Relaxed surfaces of USiAl2 (P4/mmm)

Miller indices refer to the conventional cell with roughly a = 4.1 Å, c = 4.3 Å. A slab's termination, or an adsorbate's site, needn't be the most stable one. Unless it was free, the lattice is the bulk crystal's, which may come from another functional.

A (001) slab (8 Al, 4 Si and 4 U atoms), relaxed in r2SCAN with the first 8 atoms held:
16
Lattice="5.8285 0 0 0 5.8285 0 0 0 21.8762" pbc="T T F"
U 0 0 6.428
U 2.914 2.914 6.428
Si 2.914 0 6.721
Si 0 2.914 6.721
Al 1.457 1.457 8.612
Al 4.371 1.457 8.612
Al 1.457 4.371 8.612
Al 4.371 4.371 8.612
U 0 0 10.748
Si 2.914 0 10.708
Si 0 2.914 10.708
U 2.914 2.914 10.748
Al 1.457 1.457 12.897
Al 4.371 1.457 12.897
Al 1.457 4.371 12.897
Al 4.371 4.371 12.897

A (001) slab with H added as an adsorbate (8 Al, 1 H, 4 Si and 4 U atoms, net moment 0.3 μB), relaxed in r2SCAN with the first 8 atoms held:
17
Lattice="5.8285 0 0 0 5.8285 0 0 0 21.8762" pbc="T T F"
U 0 0 6.428
U 2.914 2.914 6.428
Si 2.914 0 6.721
Si 0 2.914 6.721
Al 1.457 1.457 8.612
Al 4.371 1.457 8.612
Al 1.457 4.371 8.612
Al 4.371 4.371 8.612
Si 0 2.891 10.613
U 2.914 2.918 10.711
U 0 0.003 10.786
Si 2.914 5.813 10.775
Al 1.374 1.625 12.846
Al 4.454 1.625 12.846
Al 1.494 4.432 12.936
Al 4.334 4.432 12.936
H 2.914 4.867 13.948
